Relaxed structures from a DFT study of these cases:
- Br in place of one Si atom in the top plane of the Si-terminated NbSi2(10-12) surface
- Br in place of one Si atom 0.4 Å below the Si-terminated NbSi2(10-12) surface
- Br in place of one Si atom 4.1 Å below the Si-terminated NbSi2(10-12) surface

They can include metastable forms, forms that only their symmetry keeps from distorting, and reference structures, such as a clean host or a free molecule. Many lattices were held, and may come from another functional. Learned potentials proposed many of the starting structures, and made any amorphous part.

A slab (1 Br, 24 Nb and 51 Si atoms), relaxed in rev-vdW-DF2 with the first 24 atoms held:
76
Lattice="9.6135 0 0 0 10.6258 0 0 0 23.9" pbc="T T F"
Si 1.15 6.619 5.537
Si 5.957 6.619 5.537
Si 3.553 10.208 5.5
Si 8.36 10.208 5.5
Si 2.403 2.51 5.987
Si 7.21 2.51 5.987
Si 3.657 5.579 6.362
Si 8.464 5.579 6.362
Nb 1.202 9.098 6.381
Nb 6.008 9.098 6.381
Nb 0 1.47 6.812
Nb 4.807 1.47 6.812
Nb 1.202 4.468 7.243
Nb 6.008 4.468 7.243
Si 3.657 7.987 7.262
Si 8.464 7.987 7.262
Si 2.403 0.43 7.637
Si 7.21 0.43 7.637
Si 3.553 3.358 8.124
Si 8.36 3.358 8.124
Si 1.15 6.947 8.087
Si 5.957 6.947 8.087
Si 0 9.874 8.573
Si 4.807 9.874 8.573
Si 1.252 2.305 8.93
Si 6.06 2.306 8.923
Nb 3.594 5.831 8.97
Nb 8.402 5.834 8.983
Nb 2.391 8.823 9.415
Nb 7.199 8.823 9.415
Nb 3.604 1.2 9.836
Nb 8.407 1.203 9.84
Si 1.239 4.72 9.829
Si 6.059 4.715 9.82
Si 4.802 7.798 10.233
Si 9.603 7.797 10.223
Si 1.138 0.095 10.717
Si 5.943 0.093 10.707
Si 3.548 3.684 10.681
Si 8.358 3.695 10.71
Si 2.387 6.616 11.145
Si 7.185 6.623 11.164
Nb 6.009 2.589 11.535
Nb 1.192 2.585 11.556
Si 3.658 9.693 11.553
Si 8.461 9.692 11.565
Nb 4.809 5.583 11.946
Nb 0.001 5.608 11.982
Si 3.674 1.501 12.447
Nb 1.181 8.567 12.409
Nb 5.995 8.569 12.447
Si 8.459 1.493 12.456
Si 2.404 4.548 12.795
Si 7.191 4.527 12.872
Si 1.169 0.402 13.311
Si 5.984 0.441 13.251
Si 3.538 7.448 13.269
Si 8.323 7.462 13.303
Si 4.804 3.373 13.747
Si 0.013 3.334 13.801
Nb 3.555 9.939 14.117
Si 6.017 6.42 14.202
Nb 8.389 9.944 14.15
Si 1.232 6.481 14.286
Nb 2.402 2.335 14.508
Nb 7.185 2.327 14.583
Nb 3.627 5.328 14.905
Nb 8.474 5.314 14.97
Si 1.241 8.989 15.044
Si 5.989 9.238 15.1
Si 4.927 1.17 15.324
Si 0.097 1.277 15.32
Si 4.113 7.749 15.626
Si 1.272 4.415 15.681
Si 8.828 7.746 15.674
Br 7.256 3.817 16.785

A slab (1 Br, 24 Nb and 51 Si atoms), relaxed in rev-vdW-DF2 with the first 24 atoms held:
76
Lattice="9.6135 0 0 0 10.6258 0 0 0 23.9" pbc="T T F"
Si 1.15 6.619 5.537
Si 5.957 6.619 5.537
Si 3.553 10.208 5.5
Si 8.36 10.208 5.5
Si 2.403 2.51 5.987
Si 7.21 2.51 5.987
Si 3.657 5.579 6.362
Si 8.464 5.579 6.362
Nb 1.202 9.098 6.381
Nb 6.008 9.098 6.381
Nb 0 1.47 6.812
Nb 4.807 1.47 6.812
Nb 1.202 4.468 7.243
Nb 6.008 4.468 7.243
Si 3.657 7.987 7.262
Si 8.464 7.987 7.262
Si 2.403 0.43 7.637
Si 7.21 0.43 7.637
Si 3.553 3.358 8.124
Si 8.36 3.358 8.124
Si 1.15 6.947 8.087
Si 5.957 6.947 8.087
Si 0 9.874 8.573
Si 4.807 9.874 8.573
Si 1.252 2.305 8.93
Si 6.061 2.306 8.923
Nb 3.594 5.831 8.971
Nb 8.402 5.834 8.983
Nb 2.391 8.823 9.415
Nb 7.199 8.823 9.415
Nb 3.604 1.2 9.835
Nb 8.407 1.203 9.839
Si 1.239 4.719 9.828
Si 6.058 4.714 9.821
Si 4.801 7.797 10.23
Si 9.603 7.796 10.223
Si 1.139 0.096 10.717
Si 5.943 0.094 10.708
Si 3.549 3.685 10.682
Si 8.357 3.695 10.711
Si 2.386 6.615 11.146
Si 7.187 6.619 11.165
Nb 6.01 2.588 11.536
Nb 1.192 2.586 11.556
Si 3.659 9.694 11.554
Si 8.462 9.693 11.564
Nb 0.002 5.607 11.981
Nb 4.809 5.585 11.95
Si 3.674 1.501 12.446
Nb 1.181 8.568 12.41
Nb 5.996 8.567 12.438
Si 8.457 1.494 12.455
Si 2.403 4.551 12.795
Si 7.189 4.529 12.874
Si 1.168 0.403 13.308
Si 5.984 0.434 13.26
Si 3.539 7.452 13.264
Si 8.327 7.462 13.3
Si 4.803 3.369 13.749
Si 0.012 3.334 13.8
Nb 3.555 9.939 14.123
Nb 8.389 9.943 14.148
Si 6.013 6.432 14.216
Si 1.23 6.483 14.285
Nb 2.401 2.334 14.506
Nb 7.184 2.327 14.584
Nb 3.624 5.327 14.908
Nb 8.473 5.317 14.971
Si 1.233 8.992 15.044
Si 5.99 9.18 15.074
Si 4.925 1.18 15.323
Si 0.097 1.273 15.318
Si 4.042 7.751 15.633
Si 1.268 4.413 15.679
Si 8.822 7.747 15.676
Br 7.258 3.816 16.785

A slab (1 Br, 24 Nb and 51 Si atoms), relaxed in rev-vdW-DF2 with the first 24 atoms held:
76
Lattice="9.6135 0 0 0 10.6258 0 0 0 23.9" pbc="T T F"
Si 1.15 6.619 5.537
Si 5.957 6.619 5.537
Si 3.553 10.208 5.5
Si 8.36 10.208 5.5
Si 2.403 2.51 5.987
Si 7.21 2.51 5.987
Si 3.657 5.579 6.362
Si 8.464 5.579 6.362
Nb 1.202 9.098 6.381
Nb 6.008 9.098 6.381
Nb 0 1.47 6.812
Nb 4.807 1.47 6.812
Nb 1.202 4.468 7.243
Nb 6.008 4.468 7.243
Si 3.657 7.987 7.262
Si 8.464 7.987 7.262
Si 2.403 0.43 7.637
Si 7.21 0.43 7.637
Si 3.553 3.358 8.124
Si 8.36 3.358 8.124
Si 1.15 6.947 8.087
Si 5.957 6.947 8.087
Si 0 9.874 8.573
Si 4.807 9.874 8.573
Si 1.251 2.299 8.931
Si 6.06 2.302 8.929
Nb 3.591 5.834 8.975
Nb 8.396 5.832 8.97
Nb 2.387 8.822 9.414
Nb 7.197 8.826 9.411
Nb 3.598 1.198 9.829
Si 1.241 4.706 9.827
Si 6.05 4.714 9.824
Nb 8.411 1.2 9.86
Si 4.794 7.8 10.216
Si 9.594 7.799 10.212
Si 5.943 0.093 10.725
Si 3.555 3.687 10.688
Si 8.357 3.692 10.691
Si 1.139 0.09 10.751
Si 2.377 6.616 11.143
Si 7.191 6.618 11.148
Nb 1.207 2.585 11.548
Nb 6.01 2.58 11.548
Si 3.647 9.688 11.553
Si 8.448 9.681 11.576
Nb 4.806 5.61 11.957
Nb 9.61 5.593 11.981
Si 3.648 1.47 12.425
Nb 1.178 8.562 12.389
Nb 5.989 8.574 12.405
Si 8.461 1.469 12.487
Si 2.388 4.563 12.784
Si 7.181 4.565 12.78
Si 5.966 0.397 13.342
Si 3.531 7.462 13.252
Si 8.34 7.462 13.278
Si 1.142 0.376 13.439
Si 9.612 3.365 13.74
Si 4.772 3.354 13.754
Nb 3.56 9.928 14.128
Nb 8.373 9.921 14.166
Si 1.178 6.467 14.299
Si 5.98 6.465 14.281
Nb 2.431 2.359 14.479
Nb 7.153 2.38 14.522
Nb 3.592 5.317 14.925
Nb 8.394 5.294 14.932
Si 1.225 8.94 15.01
Si 5.999 8.925 15.029
Si 4.787 1.37 15.29
Si 1.184 4.401 15.673
Si 5.936 4.394 15.687
Si 3.888 7.74 15.66
Si 8.719 7.731 15.684
Br 8.465 0.962 16.302

A slab (1 Br, 24 Nb and 51 Si atoms), relaxed in rev-vdW-DF2 with the first 24 atoms held:
76
Lattice="9.6135 0 0 0 10.6258 0 0 0 23.9" pbc="T T F"
Si 1.15 6.619 5.537
Si 5.957 6.619 5.537
Si 3.553 10.208 5.5
Si 8.36 10.208 5.5
Si 2.403 2.51 5.987
Si 7.21 2.51 5.987
Si 3.657 5.579 6.362
Si 8.464 5.579 6.362
Nb 1.202 9.098 6.381
Nb 6.008 9.098 6.381
Nb 0 1.47 6.812
Nb 4.807 1.47 6.812
Nb 1.202 4.468 7.243
Nb 6.008 4.468 7.243
Si 3.657 7.987 7.262
Si 8.464 7.987 7.262
Si 2.403 0.43 7.637
Si 7.21 0.43 7.637
Si 3.553 3.358 8.124
Si 8.36 3.358 8.124
Si 1.15 6.947 8.087
Si 5.957 6.947 8.087
Si 0 9.874 8.573
Si 4.807 9.874 8.573
Si 1.246 2.307 8.929
Si 6.048 2.303 8.937
Nb 3.595 5.834 8.979
Nb 8.411 5.831 8.97
Nb 2.392 8.829 9.415
Nb 7.202 8.825 9.412
Nb 3.596 1.192 9.841
Nb 8.404 1.201 9.832
Si 1.249 4.715 9.829
Si 6.06 4.717 9.817
Si 4.798 7.809 10.226
Si 9.602 7.803 10.223
Si 1.136 0.095 10.723
Si 5.953 0.101 10.678
Si 3.584 3.661 10.716
Si 8.339 3.701 10.693
Si 7.2 6.606 11.149
Si 2.366 6.615 11.157
Nb 1.201 2.591 11.547
Nb 6.024 2.56 11.535
Si 3.642 9.721 11.584
Si 8.465 9.695 11.576
Nb 4.783 5.624 11.921
Nb 9.608 5.586 11.984
Si 8.498 1.462 12.433
Nb 1.185 8.573 12.409
Nb 6.015 8.585 12.413
Si 3.665 1.515 12.465
Si 2.47 4.515 12.799
Si 7.134 4.452 12.887
Si 5.911 0.503 13.19
Si 3.562 7.503 13.227
Si 1.233 0.421 13.331
Si 8.339 7.474 13.276
Si 9.612 3.376 13.776
Si 6.067 6.337 13.99
Nb 3.658 9.904 14.189
Nb 8.353 9.97 14.192
Si 1.219 6.508 14.262
Nb 7.28 2.276 14.535
Nb 2.419 2.424 14.511
Nb 3.602 5.354 14.946
Nb 8.443 5.392 14.947
Si 1.231 9.084 15.027
Si 6.021 8.652 15.081
Si 0.119 1.417 15.291
Si 5.934 0.331 15.557
Br 4.82 3.148 15.669
Si 1.151 4.462 15.671
Si 3.588 7.739 15.656
Si 8.859 7.799 15.676
Si 5.91 6.504 16.299

A slab (1 Br, 24 Nb and 51 Si atoms), relaxed in rev-vdW-DF2 with the first 24 atoms held:
76
Lattice="9.6135 0 0 0 10.6258 0 0 0 23.9" pbc="T T F"
Si 1.15 6.619 5.537
Si 5.957 6.619 5.537
Si 3.553 10.208 5.5
Si 8.36 10.208 5.5
Si 2.403 2.51 5.987
Si 7.21 2.51 5.987
Si 3.657 5.579 6.362
Si 8.464 5.579 6.362
Nb 1.202 9.098 6.381
Nb 6.008 9.098 6.381
Nb 0 1.47 6.812
Nb 4.807 1.47 6.812
Nb 1.202 4.468 7.243
Nb 6.008 4.468 7.243
Si 3.657 7.987 7.262
Si 8.464 7.987 7.262
Si 2.403 0.43 7.637
Si 7.21 0.43 7.637
Si 3.553 3.358 8.124
Si 8.36 3.358 8.124
Si 1.15 6.947 8.087
Si 5.957 6.947 8.087
Si 0 9.874 8.573
Si 4.807 9.874 8.573
Si 1.254 2.32 8.926
Si 6.071 2.309 8.934
Nb 3.592 5.833 8.981
Nb 8.379 5.825 8.975
Nb 2.388 8.817 9.431
Nb 7.193 8.816 9.422
Nb 3.608 1.214 9.834
Si 1.247 4.721 9.832
Si 6.031 4.714 9.835
Nb 8.402 1.2 9.852
Si 0.099 7.66 10.149
Si 4.791 7.803 10.22
Si 5.863 0.118 10.707
Si 1.289 0.186 10.677
Si 3.549 3.697 10.706
Si 8.353 3.719 10.686
Si 2.397 6.61 11.181
Si 7.17 6.594 11.169
Nb 1.177 2.612 11.569
Nb 6.012 2.594 11.577
Si 3.643 9.694 11.573
Br 8.474 9.713 11.568
Nb 4.805 5.617 11.988
Nb 9.611 5.635 11.984
Nb 1.164 8.59 12.41
Nb 5.953 8.57 12.422
Si 3.667 1.496 12.459
Si 8.47 1.74 12.499
Si 2.381 4.57 12.822
Si 7.191 4.575 12.839
Si 3.515 7.471 13.292
Si 1.188 0.412 13.37
Si 5.948 0.421 13.397
Si 8.286 7.396 13.378
Si 4.797 3.354 13.824
Si 0.015 3.4 13.877
Nb 3.573 9.935 14.147
Nb 8.392 9.934 14.132
Si 1.168 6.492 14.316
Si 5.963 6.484 14.331
Nb 2.389 2.361 14.534
Nb 7.191 2.363 14.577
Nb 3.589 5.327 14.963
Nb 8.395 5.33 14.997
Si 1.206 8.974 15.048
Si 6.01 8.975 15.054
Si 0.034 1.325 15.328
Si 4.821 1.356 15.358
Si 5.955 4.418 15.733
Si 3.893 7.761 15.694
Si 8.752 7.774 15.74
Si 1.182 4.443 15.756
